Relaxed crystal structures

CuIrO3 (Fd-3m), relaxed in r2SCAN:
{"group": "Fd-3m", "origin": 2, "cell": {"a": 9.681}, "sites": [["Cu", "16c", 0, 0, 0], ["Ir", "16d", 0.5, 0.5, 0.5], ["O", "48f", 0.3997, 0.125, 0.125]]}

CuIrO3 (P-1), relaxed in r2SCAN:
{"group": "P-1", "cell": {"a": 5.831, "b": 5.505, "c": 5.715, "alpha": 57.42, "beta": 51.4, "gamma": 50.68}, "sites": [["Cu", "2i", 0.4091, 0.3502, 0.3404], ["Ir", "2i", 0.1843, 0.1505, 0.1551], ["O", "2i", 0.5567, 0.9656, 0.2506], ["O", "2i", 0.2003, 0.5799, 0.9294], ["O", "2i", 0.8977, 0.2449, 0.5676]]}

CuIrO3 (Cmmm), relaxed in r2SCAN:
{"group": "Cmmm", "cell": {"a": 7.143, "b": 10.216, "c": 3.076}, "sites": [["Ir", "4e", 0.25, 0.25, 0], ["Cu", "2d", 0, 0, 0.5], ["Cu", "2b", 0.5, 0, 0], ["O", "8q", 0.1915, 0.1317, 0.5], ["O", "4i", 0, 0.3246, 0]]}

CuIrO3 (P21), relaxed in r2SCAN:
{"group": "P2_1", "cell": {"a": 3.185, "b": 4.652, "c": 55.891, "beta": 89.47}, "sites": [["Ir", "2a", 0.2468, -0.0008, 0.0194], ["Ir", "2a", 0.7405, 0.4992, 0.0581], ["Ir", "2a", 0.2342, -0.0007, 0.0968], ["Ir", "2a", 0.7278, 0.4993, 0.1355], ["Ir", "2a", 0.2214, -0.0006, 0.1742], ["Ir", "2a", 0.7149, 0.4989, 0.2129], ["Ir", "2a", 0.207, 0, 0.2517], ["Ir", "2a", 0.7003, 0.4932, 0.29], ["O", "2a", 0.7493, 0.1842, 0.0041], ["O", "2a", 0.7443, 0.8142, 0.0346], ["O", "2a", 0.243, 0.3142, 0.0428], ["O", "2a", 0.238, 0.6843, 0.0734], ["O", "2a", 0.7366, 0.1843, 0.0815], ["O", "2a", 0.7316, 0.8144, 0.1121], ["O", "2a", 0.2303, 0.3144, 0.1202], ["O", "2a", 0.2253, 0.6842, 0.1508], ["O", "2a", 0.7239, 0.1839, 0.1589], ["O", "2a", 0.7189, 0.815, 0.1896], ["O", "2a", 0.2174, 0.3149, 0.1976], ["O", "2a", 0.2126, 0.6827, 0.2284], ["O", "2a", 0.7102, 0.181, 0.2361], ["O", "2a", 0.7057, 0.8189, 0.2674], ["O", "2a", 0.201, 0.3207, 0.2741], ["O", "2a", 0.1865, 0.6591, 0.3088], ["O", "2a", 0.6476, 0.1858, 0.3139], ["Cu", "2a", 0.4744, 0.458, 0.3371], ["Cu", "2a", 1.0354, 0.9776, 0.3326], ["O", "2a", 0.8308, 0.2483, 0.3587], ["O", "2a", 0.3021, 0.7576, 0.3577], ["Cu", "2a", 0.0222, 0.5244, 0.382], ["Cu", "2a", 0.5299, 0.0187, 0.3817], ["O", "2a", 0.7378, 1.2886, 0.4054], ["O", "2a", 0.2401, 0.7895, 0.4054], ["Cu", "2a", 0.0076, 0.0506, 0.429], ["Cu", "2a", 0.5066, 0.5501, 0.429], ["O", "2a", 1.2719, 0.8106, 0.4527], ["O", "2a", 0.7722, 0.3104, 0.4527], ["Cu", "2a", 0.0092, 0.5649, 0.4763], ["Cu", "2a", 0.5094, 0.0648, 0.4763], ["O", "2a", 0.25, 0.818, 0.5]]}

CuIrO3 (P2/m), relaxed in r2SCAN:
{"group": "P2/m", "cell": {"a": 6.267, "b": 3.13, "c": 6.254, "beta": 113.96}, "sites": [["Ir", "1a", 0, 0, 0], ["Ir", "1e", 0.5, 0.5, 0], ["Cu", "1f", 0, 0.5, 0.5], ["Cu", "1h", 0.5, 0.5, 0.5], ["O", "2n", 0.083, 0.5, 0.2251], ["O", "2m", 0.6813, 0, 0.9725], ["O", "2n", 0.6777, 0.5, 0.3343]]}

CuIrO3 (P2/m), relaxed in r2SCAN:
{"group": "P2/m", "cell": {"a": 6.228, "b": 3.117, "c": 39.927, "beta": 83.77}, "sites": [["Ir", "1b", 0, 0.5, 0], ["Ir", "1d", 0.5, 0, 0], ["Ir", "2m", 0.9436, 0, 0.0809], ["Ir", "2n", 0.4439, 0.5, 0.0804], ["Ir", "2n", 0.8869, 0.5, 0.1621], ["Ir", "2m", 0.388, 0, 0.1605], ["Ir", "2m", 0.8293, 0, 0.2438], ["Ir", "2n", 0.331, 0.5, 0.2412], ["O", "2m", 0.1918, 0, 0], ["O", "2n", 0.4785, 0.5, 0.031], ["O", "2n", 0.9652, 0.5, 0.0497], ["O", "2m", 0.252, 0, 0.0805], ["O", "2m", 0.6356, 0, 0.0806], ["O", "2n", 0.922, 0.5, 0.1122], ["O", "2n", 0.4093, 0.5, 0.1297], ["O", "2m", 0.0792, 0, 0.1616], ["O", "2m", 0.6954, 0, 0.1615], ["O", "2n", 0.3671, 0.5, 0.1911], ["O", "2n", 0.8511, 0.5, 0.212], ["O", "2m", 0.1386, 0, 0.2415], ["O", "2m", 0.523, 0, 0.2418], ["O", "2n", 0.8061, 0.5, 0.2777], ["O", "2n", 0.2962, 0.5, 0.2892], ["Cu", "2n", 0.0269, 0.5, 0.315], ["Cu", "2n", 0.5264, 0.5, 0.3155], ["O", "2n", 0.7572, 0.5, 0.3438], ["O", "2n", 0.2464, 0.5, 0.3481], ["Cu", "2m", 0.7661, 0, 0.3754], ["Cu", "2m", 0.2622, 0, 0.3779], ["O", "2n", 0.7774, 0.5, 0.4066], ["O", "2n", 0.2788, 0.5, 0.4084], ["Cu", "2n", 0.0066, 0.5, 0.4383], ["Cu", "2n", 0.5079, 0.5, 0.4384], ["O", "2n", 0.7371, 0.5, 0.4688], ["O", "2n", 0.2355, 0.5, 0.4696], ["Cu", "2m", 0.7509, 0, 0.4997]]}

CuIrO3 (P-1), relaxed in r2SCAN:
{"group": "P-1", "cell": {"a": 6.318, "b": 3.179, "c": 41.787, "alpha": 92.18, "beta": 93.17, "gamma": 90.33}, "sites": [["Ir", "2i", 0.764, 0.0192, 0.0381], ["Ir", "2i", 0.264, 0.5191, 0.0379], ["Ir", "2i", 0.2922, 0.0574, 0.1138], ["Ir", "2i", 0.7925, 0.5575, 0.1141], ["Ir", "2i", 0.8218, 0.0961, 0.1903], ["Ir", "2i", 0.3222, 0.5963, 0.1897], ["Ir", "2i", 0.3542, 0.1338, 0.2652], ["Ir", "2i", 0.8576, 0.6268, 0.2673], ["O", "2i", 0.0733, 0.0177, 0.038], ["O", "2i", 0.4547, 0.0205, 0.0379], ["O", "2i", 0.7535, 0.5046, 0.0091], ["O", "2i", 0.7745, 0.5338, 0.0671], ["O", "2i", 0.6016, 0.0561, 0.1141], ["O", "2i", 0.9831, 0.0587, 0.1139], ["O", "2i", 0.2818, 0.5428, 0.0849], ["O", "2i", 0.302, 0.572, 0.1428], ["O", "2i", 0.1311, 0.0948, 0.1901], ["O", "2i", 0.5126, 0.0976, 0.1895], ["O", "2i", 0.812, 0.5813, 0.1612], ["O", "2i", 0.829, 0.6104, 0.2193], ["O", "2i", 0.6648, 0.1303, 0.2677], ["O", "2i", 0.0466, 0.1284, 0.2652], ["O", "2i", 0.3468, 0.6204, 0.2363], ["O", "2i", 0.3608, 0.6503, 0.2946], ["O", "2i", 0.899, 0.6273, 0.3147], ["Cu", "2i", 0.6594, 0.8362, 0.3323], ["Cu", "2i", 0.1758, 0.7643, 0.3312], ["O", "2i", 0.4151, 0.0851, 0.3446], ["Cu", "2i", 0.8718, 0.1595, 0.3835], ["Cu", "2i", 0.3878, 0.2079, 0.3863], ["O", "2i", 0.1301, 0.8713, 0.3816], ["O", "2i", 0.6427, 0.5129, 0.3872], ["Cu", "2i", 0.1272, 0.7157, 0.4294], ["Cu", "2i", 0.6374, 0.7017, 0.4317], ["O", "2i", 0.3741, 0.3709, 0.4303], ["O", "2i", 0.8862, 0.0584, 0.4326], ["Cu", "2i", 0.3757, 0.2316, 0.4769], ["Cu", "2i", 0.879, 0.2362, 0.4777], ["O", "2i", 0.6256, 0.89, 0.477], ["O", "2i", 0.1296, 0.5832, 0.4768]]}

CuIrO3 (P2/m), relaxed in r2SCAN:
{"group": "P2/m", "cell": {"a": 6.292, "b": 3.107, "c": 44.297, "beta": 91.17}, "sites": [["Cu", "2m", 0.0774, 0, 0.1833], ["Cu", "2m", 0.1346, 0, 0.9741], ["Cu", "2m", 0.3352, 0, 0.1295], ["Cu", "2m", 0.4037, 0, 0.9221], ["Cu", "2n", 0.0961, 0.5, 0.0778], ["Cu", "2n", 0.1686, 0.5, 0.869], ["Cu", "2n", 0.3653, 0.5, 0.026], ["Cu", "2n", 0.428, 0.5, 0.816], ["Ir", "2m", 0.2304, 0, 0.3199], ["Ir", "2m", 0.2453, 0, 0.464], ["Ir", "2m", 0.2638, 0, 0.6087], ["Ir", "2m", 0.2706, 0, 0.7546], ["Ir", "2n", 0.2247, 0.5, 0.2485], ["Ir", "2n", 0.236, 0.5, 0.3919], ["Ir", "2n", 0.2549, 0.5, 0.5363], ["Ir", "2n", 0.271, 0.5, 0.6812], ["O", "2m", 0.0228, 0, 0.1411], ["O", "2m", 0.0975, 0, 0.9312], ["O", "2m", 0.1715, 0, 0.017], ["O", "2m", 0.206, 0, 0.2213], ["O", "2m", 0.2302, 0, 0.3641], ["O", "2m", 0.2383, 0, 0.2761], ["O", "2m", 0.2407, 0, 0.4197], ["O", "2m", 0.242, 0, 0.8007], ["O", "2m", 0.2505, 0, 0.5084], ["O", "2m", 0.2595, 0, 0.5643], ["O", "2m", 0.2646, 0, 0.6531], ["O", "2m", 0.2817, 0, 0.7094], ["O", "2m", 0.2898, 0, 0.087], ["O", "2m", 0.3594, 0, 0.8795], ["O", "2m", 0.3887, 0, 0.1709], ["O", "2m", 0.4408, 0, 0.9649], ["O", "2n", 0.0368, 0.5, 0.3189], ["O", "2n", 0.0526, 0.5, 0.4638], ["O", "2n", 0.0713, 0.5, 0.6082], ["O", "2n", 0.0802, 0.5, 0.7515], ["O", "2n", 0.4227, 0.5, 0.3203], ["O", "2n", 0.4378, 0.5, 0.464], ["O", "2n", 0.4566, 0.5, 0.6087], ["O", "2n", 0.467, 0.5, 0.7561]]}

CuIrO3 (P2/m), relaxed in r2SCAN:
{"group": "P2/m", "cell": {"a": 6.211, "b": 3.106, "c": 5.953, "beta": 107.89}, "sites": [["Ir", "1a", 0, 0, 0], ["Ir", "1e", 0.5, 0.5, 0], ["Cu", "1f", 0, 0.5, 0.5], ["Cu", "1g", 0.5, 0, 0.5], ["O", "2n", 0.0628, 0.5, 0.219], ["O", "2m", 0.6891, 0, 0.9874], ["O", "2n", 0.6258, 0.5, 0.356]]}

CuIrO3 (P2/m), relaxed in r2SCAN:
{"group": "P2/m", "cell": {"a": 6.266, "b": 3.11, "c": 22.315, "beta": 90.56}, "sites": [["Cu", "2m", 0.11, 0, 0.1586], ["Cu", "2m", 0.3699, 0, 0.0514], ["Cu", "2n", 0.1329, 0.5, 0.946], ["Cu", "2n", 0.3947, 0.5, 0.8406], ["Ir", "2m", 0.2418, 0, 0.7188], ["Ir", "2m", 0.2519, 0, 0.43], ["Ir", "2n", 0.2536, 0.5, 0.2881], ["Ir", "2n", 0.2491, 0.5, 0.5733], ["O", "2m", 0.0574, 0, 0.0747], ["O", "2m", 0.2087, 0, 0.8102], ["O", "2m", 0.2378, 0, 0.2339], ["O", "2m", 0.243, 0, 0.5178], ["O", "2m", 0.2584, 0, 0.6291], ["O", "2m", 0.2652, 0, 0.3429], ["O", "2m", 0.3222, 0, 0.9675], ["O", "2m", 0.4227, 0, 0.1336], ["O", "2n", 0.0518, 0.5, 0.7122], ["O", "2n", 0.0589, 0.5, 0.427], ["O", "2n", 0.4377, 0.5, 0.7216], ["O", "2n", 0.4442, 0.5, 0.431]]}
